Relaxed structures: P2/c GdTaO4(010) on F-43m ZnS(110)

3 cells of GdTaO4(010) on 4 of ZnS(110), with [10-1] along [1-10]; the film is strained by +3.5% and −3.3% in the plane and +0.5% along its normal. The learned potential PET-MAD placed the film on the substrate, for up to three pairs of terminations. DFT then relaxed up to 6 Å on each side of the interface, with the rest of the substrate held and the rest of the film rigid, and the same atoms of each slab alone.

The interface (24 Gd, 96 O, 40 S, 24 Ta and 40 Zn atoms), relaxed in r2SCAN+rVV10:
224
Lattice="-7.595 0 0 -3.7975 -10.7409 0 0 0 53.76" pbc="T T F"
S -7.597 -6.62 6.892
S -3.799 -6.62 6.892
S -7.597 -1.25 6.892
S -3.799 -1.25 6.892
Zn -9.497 -7.673 7.458
Zn -5.699 -7.673 7.458
Zn -5.699 -2.303 7.458
Zn -1.902 -2.303 7.458
Zn -7.593 -5.375 8.833
Zn -3.796 -5.375 8.833
Zn -7.593 -0.004 8.833
Zn -3.796 -0.004 8.833
S -9.493 -9.398 8.934
S -5.695 -9.398 8.934
S -5.695 -4.027 8.934
S -1.898 -4.027 8.934
Zn -9.493 -8.045 10.84
Zn -5.695 -8.045 10.84
S -7.594 -6.694 10.791
S -3.796 -6.694 10.791
Zn -5.695 -2.675 10.84
Zn -1.898 -2.675 10.84
S -7.594 -1.323 10.791
S -3.796 -1.323 10.791
S -9.494 -9.398 12.711
S -5.696 -9.398 12.711
Zn -7.595 -5.37 12.711
Zn -3.798 -5.37 12.711
S -5.696 -4.028 12.711
S -1.899 -4.028 12.711
Zn -3.798 0 12.711
Zn 0 0 12.711
Zn -9.494 -8.056 14.61
Zn -5.696 -8.056 14.61
S -7.595 -6.713 14.61
S -3.798 -6.713 14.61
Zn -5.696 -2.685 14.61
Zn -1.899 -2.685 14.61
S -7.595 -1.343 14.61
S -3.798 -1.343 14.61
S -9.494 -9.398 16.509
S -5.696 -9.398 16.509
Zn -7.595 -5.37 16.509
Zn -3.798 -5.37 16.509
S -5.696 -4.028 16.509
S -1.899 -4.028 16.509
Zn -3.798 0 16.509
Zn 0 0 16.509
Zn -9.494 -8.056 18.407
Zn -5.696 -8.056 18.407
S -7.595 -6.713 18.407
S -3.798 -6.713 18.407
Zn -5.696 -2.685 18.407
Zn -1.899 -2.685 18.407
S -7.595 -1.343 18.407
S -3.798 -1.343 18.407
Zn -7.599 -5.233 20.216
Zn -3.8 -5.241 20.203
S -9.489 -9.51 20.255
S -5.709 -9.51 20.254
S -5.701 -3.908 20.379
S -1.901 -3.905 20.379
Zn -7.599 -0.107 20.409
Zn -3.802 -0.104 20.359
S -3.802 -6.886 21.833
Zn -9.41 -8.049 22.027
Zn -5.795 -8.04 22.017
S -7.607 -6.659 22.005
S -3.806 -1.351 22.366
Zn -5.715 -2.706 22.469
Zn -1.893 -2.699 22.463
S -7.601 -1.254 22.533
Zn -3.802 -5.424 23.456
Zn -7.597 -10.438 23.932
Zn -3.814 -10.043 23.988
Zn -7.614 -5.484 23.965
S -9.378 -8.993 24.091
S -5.834 -8.974 24.082
S -5.619 -4.327 24.149
S -1.999 -4.302 24.16
O -3.792 -6.97 25.927
O -7.635 -6.227 25.877
O -7.589 -10.629 25.972
O -3.826 -10.02 26.046
O -3.844 -2.639 26.017
O -7.586 -3.313 26.094
Gd -7.625 -8.406 26.646
Gd -3.814 -4.773 26.67
Gd -7.612 -1.294 26.977
Ta -3.815 -8.402 27.064
Ta -7.617 -4.812 27.135
Ta -3.815 -1.283 27.207
O -9.581 -8.426 27.791
O -5.66 -8.434 27.77
O -5.77 -4.854 27.833
O -1.862 -4.846 27.845
O -5.64 -1.298 27.947
O -1.991 -1.265 27.945
O -7.74 -10.272 28.611
O -3.932 -6.809 28.597
O -7.505 -6.562 28.551
O -3.697 -2.997 28.64
O -3.695 -10.129 28.652
O -7.735 -3.18 28.69
Ta -5.72 -6.657 29.313
Ta -9.512 -10.222 29.388
Ta -1.931 -3.085 29.414
Gd -5.724 -10.216 29.697
Gd -9.513 -6.658 29.666
Gd -5.705 -3.084 29.721
O -9.171 -8.784 30.519
O -6.081 -8.068 30.478
O -5.363 -5.249 30.488
O -2.268 -4.522 30.539
O -6.045 -0.904 30.548
O -1.591 -1.651 30.553
O -7.232 -10.609 31.489
O -4.203 -9.859 31.491
O -3.435 -7.029 31.489
O -8 -6.279 31.491
O -7.232 -3.448 31.489
O -4.203 -2.699 31.491
Gd -7.618 -8.444 32.292
Gd -3.82 -4.863 32.292
Gd -7.618 -1.283 32.292
Ta -3.82 -8.443 32.662
Ta -7.617 -4.863 32.662
Ta -3.82 -1.283 32.662
O -9.598 -8.524 33.408
O -5.638 -8.361 33.411
O -5.8 -4.943 33.408
O -1.841 -4.78 33.411
O -2.003 -1.363 33.408
O -5.638 -1.2 33.411
O -7.697 -10.314 34.093
O -3.739 -10.151 34.098
O -3.9 -6.733 34.093
O -7.537 -6.571 34.098
O -7.697 -3.153 34.093
O -3.739 -2.99 34.098
Ta -9.515 -10.235 34.842
Ta -5.717 -6.655 34.842
Ta -1.92 -3.074 34.842
Gd -5.72 -10.235 35.213
Gd -9.517 -6.654 35.213
Gd -5.72 -3.074 35.213
O -9.128 -8.818 36.012
O -6.099 -8.068 36.018
O -5.331 -5.237 36.012
O -2.301 -4.488 36.018
O -1.533 -1.657 36.012
O -6.099 -0.908 36.018
O -7.232 -10.609 36.979
O -4.203 -9.859 36.981
O -3.435 -7.029 36.979
O -8 -6.279 36.981
O -7.232 -3.448 36.979
O -4.203 -2.699 36.981
Gd -7.618 -8.444 37.782
Gd -3.82 -4.863 37.782
Gd -7.618 -1.283 37.782
Ta -3.82 -8.443 38.153
Ta -7.617 -4.863 38.153
Ta -3.82 -1.283 38.153
O -9.598 -8.524 38.898
O -5.638 -8.361 38.901
O -5.8 -4.943 38.898
O -1.841 -4.78 38.901
O -2.003 -1.363 38.898
O -5.638 -1.2 38.901
O -7.697 -10.314 39.583
O -3.739 -10.151 39.588
O -3.9 -6.733 39.583
O -7.537 -6.571 39.588
O -7.697 -3.153 39.583
O -3.739 -2.99 39.588
Ta -9.515 -10.235 40.332
Ta -5.717 -6.655 40.332
Ta -1.92 -3.074 40.332
Gd -5.72 -10.235 40.703
Gd -9.517 -6.654 40.703
Gd -5.72 -3.074 40.703
O -9.128 -8.818 41.502
O -6.099 -8.068 41.508
O -5.331 -5.237 41.502
O -2.301 -4.488 41.508
O -1.533 -1.657 41.502
O -6.099 -0.908 41.508
O -7.272 -10.581 42.436
O -4.165 -9.887 42.435
O -3.474 -7.001 42.436
O -7.962 -6.307 42.435
O -7.272 -3.42 42.436
O -4.165 -2.726 42.435
Gd -7.619 -8.443 43.26
Gd -3.822 -4.862 43.26
Gd -7.619 -1.282 43.26
Ta -3.824 -8.443 43.566
Ta -7.621 -4.863 43.566
Ta -3.824 -1.283 43.566
O -9.636 -8.501 44.31
O -5.606 -8.386 44.314
O -5.838 -4.92 44.31
O -1.809 -4.806 44.314
O -2.041 -1.34 44.31
O -5.606 -1.225 44.314
O -7.702 -10.227 45.104
O -3.74 -10.239 45.104
O -7.537 -6.659 45.104
O -3.905 -6.647 45.104
O -7.702 -3.066 45.104
O -3.74 -3.079 45.104
Ta -9.518 -10.233 45.872
Ta -5.721 -6.652 45.872
Ta -1.923 -3.072 45.872
Gd -5.721 -10.232 46.045
Gd -9.519 -6.652 46.045
Gd -5.721 -3.071 46.045
O -9.5 -8.733 46.946
O -5.738 -8.151 46.948
O -5.702 -5.153 46.946
O -1.941 -4.57 46.948
O -1.905 -1.573 46.946
O -5.738 -0.99 46.948

The strained slab of P2/c GdTaO4(010) alone (24 Gd, 96 O and 24 Ta atoms), relaxed in r2SCAN+rVV10:
144
Lattice="-7.595 0 0 -3.7975 -10.7409 0 0 0 34.56" pbc="T T F"
O -7.606 -10.554 6.766
O -3.845 -9.925 6.767
O -3.808 -6.973 6.766
O -7.642 -6.345 6.767
O -7.606 -3.393 6.766
O -3.845 -2.765 6.767
Gd -7.624 -8.449 7.644
Gd -3.826 -4.869 7.644
Gd -7.624 -1.289 7.644
Ta -3.826 -8.449 7.865
Ta -7.624 -4.869 7.865
Ta -3.826 -1.288 7.865
O -5.643 -8.461 8.638
O -9.605 -8.438 8.637
O -5.808 -4.858 8.637
O -1.845 -4.88 8.638
O -5.643 -1.3 8.638
O -2.01 -1.278 8.637
O -7.747 -10.297 9.41
O -3.703 -10.183 9.411
O -3.95 -6.717 9.41
O -7.501 -6.603 9.411
O -7.747 -3.136 9.41
O -3.703 -3.023 9.411
Ta -9.523 -10.241 10.165
Ta -5.725 -6.661 10.165
Ta -1.928 -3.08 10.165
Gd -5.725 -10.241 10.48
Gd -9.523 -6.66 10.48
Gd -5.725 -3.08 10.48
O -9.189 -8.81 11.31
O -6.057 -8.091 11.311
O -5.392 -5.23 11.31
O -2.26 -4.51 11.311
O -1.594 -1.65 11.31
O -6.058 -0.93 11.311
O -7.24 -10.616 12.272
O -4.21 -9.867 12.273
O -3.442 -7.036 12.272
O -8.008 -6.286 12.273
O -7.24 -3.456 12.272
O -4.21 -2.706 12.273
Gd -7.625 -8.451 13.075
Gd -3.828 -4.87 13.075
Gd -7.625 -1.29 13.075
Ta -3.827 -8.45 13.445
Ta -7.625 -4.87 13.445
Ta -3.827 -1.29 13.445
O -9.605 -8.531 14.191
O -5.646 -8.368 14.194
O -5.808 -4.951 14.191
O -1.848 -4.787 14.194
O -2.01 -1.37 14.191
O -5.646 -1.207 14.194
O -7.705 -10.321 14.876
O -3.746 -10.158 14.88
O -3.907 -6.741 14.876
O -7.544 -6.578 14.88
O -7.705 -3.16 14.876
O -3.746 -2.998 14.88
Ta -9.522 -10.242 15.625
Ta -5.725 -6.662 15.625
Ta -1.927 -3.082 15.625
Gd -5.727 -10.242 15.996
Gd -9.525 -6.662 15.996
Gd -5.727 -3.081 15.996
O -9.136 -8.825 16.795
O -6.106 -8.075 16.8
O -5.338 -5.245 16.795
O -2.309 -4.495 16.8
O -1.541 -1.664 16.795
O -6.106 -0.915 16.8
O -7.24 -10.616 17.762
O -4.21 -9.867 17.764
O -3.442 -7.036 17.762
O -8.008 -6.286 17.764
O -7.24 -3.456 17.762
O -4.21 -2.706 17.764
Gd -7.625 -8.451 18.565
Gd -3.828 -4.87 18.565
Gd -7.625 -1.29 18.565
Ta -3.827 -8.45 18.935
Ta -7.625 -4.87 18.935
Ta -3.827 -1.29 18.935
O -9.605 -8.531 19.681
O -5.646 -8.368 19.684
O -5.808 -4.951 19.681
O -1.848 -4.787 19.684
O -2.01 -1.37 19.681
O -5.646 -1.207 19.684
O -7.705 -10.321 20.366
O -3.746 -10.158 20.371
O -3.907 -6.741 20.366
O -7.544 -6.578 20.371
O -7.705 -3.16 20.366
O -3.746 -2.998 20.371
Ta -9.522 -10.242 21.115
Ta -5.725 -6.662 21.115
Ta -1.927 -3.082 21.115
Gd -5.727 -10.242 21.486
Gd -9.525 -6.662 21.486
Gd -5.727 -3.081 21.486
O -9.136 -8.825 22.285
O -6.106 -8.075 22.291
O -5.338 -5.245 22.285
O -2.309 -4.495 22.291
O -1.541 -1.664 22.285
O -6.106 -0.915 22.291
O -7.279 -10.588 23.219
O -4.172 -9.894 23.218
O -3.482 -7.008 23.219
O -7.97 -6.314 23.218
O -7.279 -3.428 23.219
O -4.172 -2.734 23.218
Gd -7.627 -8.45 24.043
Gd -3.829 -4.87 24.043
Gd -7.627 -1.289 24.043
Ta -3.831 -8.451 24.349
Ta -7.629 -4.87 24.349
Ta -3.831 -1.29 24.349
O -9.643 -8.508 25.093
O -5.614 -8.393 25.097
O -5.846 -4.928 25.093
O -1.816 -4.813 25.097
O -2.048 -1.347 25.093
O -5.614 -1.233 25.097
O -7.71 -10.234 25.887
O -3.747 -10.247 25.886
O -7.545 -6.666 25.886
O -3.912 -6.654 25.887
O -7.71 -3.074 25.887
O -3.747 -3.086 25.886
Ta -9.525 -10.24 26.655
Ta -5.728 -6.66 26.655
Ta -1.93 -3.079 26.655
Gd -5.729 -10.239 26.828
Gd -9.526 -6.659 26.828
Gd -5.729 -3.079 26.828
O -9.507 -8.741 27.729
O -5.745 -8.158 27.731
O -5.71 -5.16 27.729
O -1.948 -4.578 27.731
O -1.912 -1.58 27.729
O -5.745 -0.997 27.731
